Relaxed structures from a DFT study of an O vacancy in amorphous In-Ga-Zn oxide (In:Ga:Zn = 1:3:2)

They can include metastable forms and reference structures, such as a clean host or a free molecule. Learned potentials proposed many of the starting structures, and made any amorphous part.

A periodic cell (Ga36In12O95Zn24), relaxed in r2SCAN:
167
Lattice="12.9185 0 0 0 12.9185 0 0 0 12.9185" pbc="T T T"
O 2.74 2.269 0.151
Ga 10.23 4.985 0.283
O 4.411 10.527 0.32
O 10.863 12.043 0.314
O 2.236 5.152 0.362
O 6.762 8.351 0.468
O 6.779 3.189 0.684
Ga 10.983 1.857 0.847
Zn 7.199 6.506 0.761
O 7.18 12.729 0.753
O 1.476 7.886 0.918
O 0.689 10.889 0.861
O 9.085 9.933 1.144
O 11.255 3.697 1.183
O 11.549 8.119 1.185
O 4.217 0.221 1.302
In 2.748 11.485 1.258
In 9.05 11.987 1.296
O 12.482 0.99 1.403
Zn 7.739 1.695 1.379
O 9.017 5.872 1.373
Ga 12.348 12.059 1.44
Zn 1.466 1.607 1.536
Zn 5.591 9.506 1.474
O 5.63 5.605 1.607
O 9.561 1.365 1.947
Ga 0.044 7.335 2.01
Ga 5.792 3.855 2.143
Ga 5.768 12.661 2.087
Zn 10.48 9.314 2.277
In 2.339 4.683 2.379
O 4.487 8.276 2.407
O 1.696 12.873 2.491
O 1.014 3.157 2.637
Ga 12.299 3.983 2.723
O 0.163 5.666 2.684
O 6.454 1.284 2.829
Zn 2.618 8.358 2.785
O 4.088 3.404 2.855
O 11.661 10.912 2.91
O 5.859 10.989 2.892
Ga 4.978 6.654 2.974
O 2.505 10.306 3.027
Zn 9.253 6.456 3.158
O 8.828 11.765 3.365
O 3.216 6.173 3.511
O 0.634 8.344 3.464
Zn 0.599 10.347 3.632
O 6.866 3.868 3.664
O 9.935 8.149 3.721
Zn 10.067 1.834 3.936
O 11.12 3.549 4.068
Zn 4.202 10.443 4.079
O 6.318 6.583 4.238
Ga 10.432 11.617 4.186
Ga 2.253 12.753 4.217
Zn 7.267 11.062 4.289
Ga 6.892 2.156 4.361
Ga 3.771 2.615 4.509
O 11.167 0.305 4.591
O 3.948 12.25 4.649
O 9.007 5.435 4.775
O 2.305 1.547 4.899
Zn 0.133 7.378 5.029
O 0.825 11.807 5.007
O 8.498 1.817 5.073
Ga 7.19 5.153 5.1
O 4.145 8.884 5.125
O 7.52 9.347 5.197
O 5.324 1.878 5.347
Ga 9.285 8.868 5.273
Ga 10.626 4.763 5.426
Zn 3.138 5.64 5.445
O 10.159 10.506 5.627
Ga 12.532 0.024 5.793
O 3.2 3.799 5.803
O 11.889 6.057 5.821
In 5.943 8.07 5.755
O 6.823 12.084 5.927
O 1.614 6.678 6.167
O 12.755 8.982 6.246
Zn 4.754 12.874 6.247
O 6.349 4.174 6.422
Zn 8.047 0.613 6.545
O 12.746 1.585 6.643
O 4.367 6.664 6.578
In 2.909 8.233 6.71
In 1.849 2.418 6.827
O 9.68 7.874 6.764
O 7.143 6.672 6.856
O 2.422 10.306 6.978
O 10.502 3.938 7.05
O 9.811 0.293 7.247
Ga 5.456 2.627 7.151
Zn 0.371 5.538 7.225
Ga 0.634 10.302 7.248
O 3.841 1.43 7.446
Ga 6.563 11.019 7.443
O 12.428 11.809 7.43
In 11.585 7.987 7.65
O 5.721 9.316 7.605
In 10.165 11.232 7.638
In 10.816 2.022 7.692
O 6.862 1.591 7.841
In 5.57 5.575 7.846
O 0.869 3.884 7.937
Ga 8.442 7.297 7.985
O 5.053 11.955 7.978
O 8.139 11.06 8.367
O 4.853 3.737 8.556
Zn 10.675 5.085 8.625
In 3.8 10.428 8.632
O 12.258 6.386 8.726
O 10.7 9.536 8.695
O 3.027 8.385 8.833
Zn 0.132 0.128 8.898
O 1.569 1.494 8.906
O 0.359 9.468 8.998
Ga 3.279 0.763 9.085
O 9.11 6.009 9.104
O 9.319 2.445 9.319
Ga 5.976 8.506 9.327
O 7.786 8.296 9.417
O 11.941 1.641 9.454
Ga 7.662 1.703 9.492
Ga 0.384 2.997 9.509
O 2.64 11.978 9.473
O 5.519 6.728 9.553
O 11.606 4.096 10.043
Ga 1.593 8.443 9.95
Ga 11.758 10.216 10.062
Ga 8.469 11.461 10.149
O 10.309 11.599 10.147
Ga 4.934 3.153 10.27
O 5.086 9.819 10.255
O 7.625 0.157 10.464
O 12.841 11.809 10.535
O 4.023 1.581 10.566
O 6.746 2.925 10.633
Ga 10.403 2.879 10.726
Zn 12.757 5.588 10.732
Zn 8.265 6.76 10.667
O 1.139 3.919 10.915
O 1.194 6.997 11.026
Ga 1.705 11.544 11.015
Zn 5.075 6.12 11.348
O 2.032 9.723 11.322
O 4.208 4.344 11.423
Zn 11.22 12.748 11.424
O 11.971 9.094 11.516
O 7.655 10.663 11.592
O 7.014 5.716 11.834
Zn 4.083 9.298 11.831
In 6.017 12.176 11.792
O 9.217 7.919 11.925
O 10.766 1.608 11.975
Ga 7.428 3.93 12.028
O 9.285 3.917 11.98
Ga 2.54 3.771 12.056
O 3.929 7.415 12.126
O 11.419 6.027 12.232
O 2.345 12.581 12.324
Ga 3.802 0.821 12.431
Ga 10.971 7.804 12.351
Ga 2.284 6.829 12.533
Ga 8.165 9.246 12.654
Zn 0.55 9.335 12.745

A periodic cell (Ga36In12O95Zn24), relaxed in r2SCAN:
167
Lattice="12.9185 0 0 0 12.9185 0 0 0 12.9185" pbc="T T T"
O 2.726 2.267 0.15
Ga 10.226 4.993 0.282
O 4.425 10.54 0.305
O 10.858 12.048 0.305
O 2.237 5.158 0.362
O 6.759 8.351 0.475
O 6.772 3.181 0.673
Zn 7.198 6.504 0.748
O 1.417 7.894 0.838
O 7.175 12.731 0.753
Ga 10.985 1.871 0.851
O 0.679 10.875 0.923
O 9.084 9.937 1.14
O 11.257 3.711 1.186
O 11.522 8.08 1.236
O 4.211 0.219 1.3
In 2.751 11.469 1.268
In 9.047 11.989 1.291
O 12.476 0.994 1.415
Zn 7.742 1.697 1.372
O 9.006 5.869 1.372
Ga 12.331 12.066 1.438
Zn 1.464 1.614 1.549
Zn 5.571 9.501 1.473
O 5.63 5.58 1.58
O 9.56 1.371 1.945
Ga 0.096 7.365 2.011
Ga 5.783 3.833 2.135
Ga 5.766 12.672 2.08
Zn 10.466 9.311 2.288
In 2.326 4.708 2.381
O 4.482 8.254 2.384
O 1.71 12.881 2.493
O 1.009 3.171 2.638
Ga 12.299 4.008 2.726
O 0.181 5.687 2.702
O 6.44 1.305 2.818
O 4.074 3.414 2.857
Ga 4.989 6.635 2.934
O 11.64 10.916 2.914
O 5.843 11.002 2.899
O 2.529 10.333 3.059
Zn 9.242 6.464 3.153
Zn 2.739 8.36 3.191
O 8.814 11.775 3.361
O 3.23 6.178 3.534
O 0.684 8.351 3.491
Zn 0.604 10.37 3.572
O 6.853 3.875 3.66
O 9.887 8.164 3.731
Zn 10.062 1.842 3.934
O 11.114 3.56 4.064
Zn 4.224 10.498 4.111
O 6.301 6.587 4.227
Ga 10.414 11.62 4.19
Ga 2.245 12.755 4.224
Zn 7.259 11.081 4.29
Ga 6.883 2.164 4.358
Ga 3.759 2.618 4.509
O 11.148 0.308 4.597
O 3.942 12.278 4.688
O 8.992 5.439 4.771
O 2.289 1.556 4.9
Zn 0.099 7.38 5.028
O 4.028 8.84 5.041
O 0.81 11.81 4.998
O 8.49 1.82 5.068
Ga 7.176 5.162 5.096
O 7.463 9.359 5.202
O 5.317 1.889 5.346
Ga 9.233 8.879 5.278
Ga 10.606 4.764 5.425
Zn 3.126 5.631 5.46
O 10.116 10.513 5.63
In 5.883 8.069 5.729
Ga 12.522 0.026 5.788
O 3.204 3.795 5.817
O 11.859 6.066 5.822
O 6.811 12.093 5.931
O 1.592 6.667 6.162
O 12.738 8.973 6.259
Zn 4.759 12.899 6.274
O 6.335 4.186 6.419
Zn 8.036 0.623 6.546
O 12.732 1.585 6.645
O 4.345 6.683 6.581
In 2.863 8.225 6.734
In 1.834 2.422 6.828
O 7.112 6.686 6.837
O 9.646 7.889 6.766
O 10.485 3.938 7.048
O 2.405 10.301 6.975
Ga 5.444 2.641 7.15
Zn 0.34 5.538 7.225
Ga 0.614 10.302 7.249
O 9.793 0.295 7.257
Ga 6.55 11.013 7.437
O 12.413 11.811 7.426
O 3.833 1.44 7.452
In 11.55 7.987 7.65
O 5.675 9.316 7.575
In 10.149 11.235 7.644
In 10.804 2.024 7.696
O 6.849 1.601 7.838
In 5.556 5.582 7.842
O 0.853 3.888 7.936
Ga 8.407 7.299 7.977
O 5.05 11.956 7.99
O 8.122 11.048 8.367
O 4.84 3.746 8.557
Zn 10.647 5.085 8.625
In 3.781 10.44 8.632
O 12.227 6.386 8.721
O 10.685 9.539 8.703
O 3.016 8.395 8.839
Zn 0.12 0.131 8.893
O 1.556 1.501 8.904
O 0.346 9.478 9.004
Ga 3.265 0.775 9.088
O 9.077 6.009 9.093
O 9.307 2.446 9.323
Ga 5.943 8.506 9.312
O 7.754 8.3 9.407
O 11.929 1.641 9.457
Ga 7.649 1.703 9.49
Ga 0.369 3.001 9.511
O 5.49 6.731 9.545
O 2.621 11.99 9.464
O 11.591 4.1 10.037
Ga 1.577 8.447 9.952
Ga 11.742 10.217 10.072
Ga 8.451 11.461 10.148
O 10.292 11.605 10.146
O 5.072 9.826 10.245
Ga 4.924 3.156 10.271
O 7.607 0.156 10.459
O 12.827 11.815 10.536
O 4.012 1.584 10.569
O 6.736 2.928 10.628
Ga 10.39 2.885 10.729
Zn 12.74 5.593 10.727
Zn 8.263 6.776 10.665
O 1.122 3.914 10.923
O 1.2 6.976 10.985
Ga 1.693 11.551 11.007
Zn 5.063 6.12 11.346
O 2.025 9.734 11.314
O 4.197 4.344 11.424
Zn 11.207 12.761 11.415
O 11.956 9.11 11.537
O 7.641 10.663 11.593
O 7.007 5.72 11.821
Zn 4.074 9.297 11.831
In 5.996 12.165 11.794
O 9.217 7.926 11.926
O 10.766 1.619 11.98
Ga 7.419 3.934 12.022
O 9.277 3.921 11.983
Ga 2.528 3.773 12.059
O 3.915 7.418 12.108
O 11.404 6.034 12.222
O 2.331 12.567 12.334
Ga 3.784 0.819 12.433
Ga 10.971 7.812 12.385
Ga 2.267 6.834 12.519
Ga 8.157 9.247 12.655
Zn 0.552 9.357 12.741

A periodic cell (Ga36In12O95Zn24), relaxed in HSE06:
167
Lattice="12.9185 0 0 0 12.9185 0 0 0 12.9185" pbc="T T T"
O 2.716 2.269 0.134
Ga 10.215 4.99 0.299
O 10.838 12.096 0.317
O 2.237 5.155 0.361
O 4.331 10.48 0.362
O 6.767 8.375 0.497
O 6.769 3.203 0.693
O 7.189 12.738 0.748
Zn 7.179 6.519 0.759
Ga 10.978 1.856 0.851
O 1.456 7.886 0.918
O 0.668 10.906 0.871
O 9.102 9.959 1.108
O 11.24 3.7 1.19
O 11.536 8.123 1.187
O 4.222 0.219 1.267
In 2.728 11.502 1.256
In 9.041 11.996 1.303
O 12.468 0.989 1.429
Zn 7.724 1.701 1.386
O 9.005 5.881 1.382
Ga 12.316 12.064 1.435
Zn 1.451 1.617 1.541
Zn 5.554 9.499 1.488
O 5.624 5.614 1.631
O 9.551 1.378 1.943
Ga 0.024 7.34 2.015
Ga 5.779 3.863 2.148
Ga 5.762 12.657 2.06
Zn 10.451 9.31 2.276
In 2.335 4.677 2.369
O 4.471 8.271 2.455
O 1.729 12.895 2.493
O 1.005 3.174 2.634
Ga 12.289 3.99 2.722
O 0.142 5.668 2.661
Zn 2.59 8.384 2.723
O 6.438 1.272 2.825
O 4.08 3.399 2.858
O 11.64 10.923 2.906
O 5.845 11.004 2.89
Ga 4.956 6.645 2.999
O 2.486 10.315 3.018
Zn 9.233 6.455 3.175
O 8.825 11.748 3.357
O 3.207 6.136 3.515
O 0.61 8.347 3.464
Zn 0.586 10.357 3.621
O 6.846 3.857 3.668
O 9.899 8.16 3.725
Zn 10.056 1.834 3.939
O 11.114 3.549 4.064
Zn 4.174 10.437 4.08
Ga 10.42 11.617 4.187
Ga 2.249 12.763 4.223
O 6.297 6.572 4.258
Zn 7.251 11.064 4.289
Ga 6.87 2.143 4.352
Ga 3.76 2.626 4.52
O 11.144 0.298 4.614
O 3.923 12.236 4.677
O 8.993 5.417 4.78
O 2.305 1.552 4.914
O 0.809 11.825 4.986
O 8.474 1.803 5.058
Ga 7.175 5.139 5.099
Zn 0.122 7.396 5.05
O 4.157 8.906 5.172
O 7.504 9.343 5.195
Ga 9.267 8.875 5.282
O 5.313 1.888 5.35
Ga 10.618 4.752 5.426
Zn 3.111 5.645 5.455
O 10.137 10.514 5.629
Ga 12.525 0.023 5.794
O 3.172 3.802 5.804
O 11.882 6.04 5.799
In 5.94 8.067 5.762
O 6.826 12.081 5.938
O 1.605 6.703 6.181
O 12.713 8.981 6.27
Zn 4.75 12.875 6.252
O 6.331 4.179 6.425
Zn 8.047 0.62 6.55
O 4.353 6.661 6.582
O 12.745 1.575 6.654
In 2.914 8.234 6.723
In 1.84 2.423 6.829
O 9.658 7.887 6.778
O 7.121 6.673 6.866
O 10.499 3.923 7.047
O 2.391 10.288 6.998
Ga 5.46 2.626 7.159
Zn 0.351 5.548 7.222
O 9.809 0.305 7.27
Ga 0.609 10.286 7.27
Ga 6.559 11.014 7.446
O 12.426 11.808 7.424
O 3.849 1.436 7.455
O 5.727 9.315 7.608
In 10.155 11.245 7.628
In 10.821 2.024 7.706
In 11.55 8.002 7.669
In 5.55 5.575 7.839
O 6.869 1.604 7.85
O 0.858 3.887 7.927
Ga 8.418 7.293 7.989
O 5.046 11.937 7.974
O 8.139 11.07 8.365
O 4.867 3.737 8.562
Zn 10.655 5.081 8.62
In 3.787 10.433 8.629
O 12.225 6.396 8.708
O 10.699 9.57 8.69
O 3.007 8.396 8.834
Zn 0.133 0.14 8.884
O 1.575 1.506 8.896
O 0.338 9.464 9.012
Ga 3.275 0.77 9.084
O 9.096 6.014 9.104
O 9.324 2.459 9.334
Ga 5.954 8.499 9.319
O 11.95 1.653 9.445
O 7.76 8.287 9.417
Ga 7.669 1.722 9.496
Ga 0.382 3.008 9.501
O 5.5 6.724 9.538
O 2.64 11.985 9.469
O 11.596 4.105 10.041
Ga 1.579 8.447 9.953
Ga 11.746 10.23 10.072
Ga 8.471 11.465 10.143
O 5.054 9.802 10.24
O 10.305 11.602 10.164
Ga 4.93 3.15 10.271
O 7.647 0.171 10.455
O 12.837 11.82 10.524
O 4.024 1.577 10.567
O 6.738 2.924 10.646
Ga 10.392 2.909 10.742
Zn 12.736 5.592 10.744
Zn 8.257 6.767 10.67
O 1.129 3.925 10.909
O 1.179 7.004 11.029
Ga 1.696 11.548 11.001
Zn 5.046 6.12 11.328
O 2.004 9.731 11.316
O 4.188 4.34 11.409
Zn 11.211 12.773 11.415
O 11.947 9.107 11.524
O 7.639 10.671 11.572
O 6.996 5.72 11.835
Zn 4.062 9.309 11.824
In 6.04 12.225 11.759
O 9.197 7.933 11.929
O 10.796 1.641 11.975
Ga 7.412 3.939 12.036
O 9.269 3.925 11.996
Ga 2.526 3.775 12.05
O 3.908 7.416 12.123
O 11.386 6.038 12.236
O 2.333 12.576 12.313
Ga 3.776 0.82 12.422
Ga 10.948 7.816 12.358
Ga 2.268 6.832 12.532
Ga 8.147 9.266 12.648
Zn 0.533 9.352 12.747
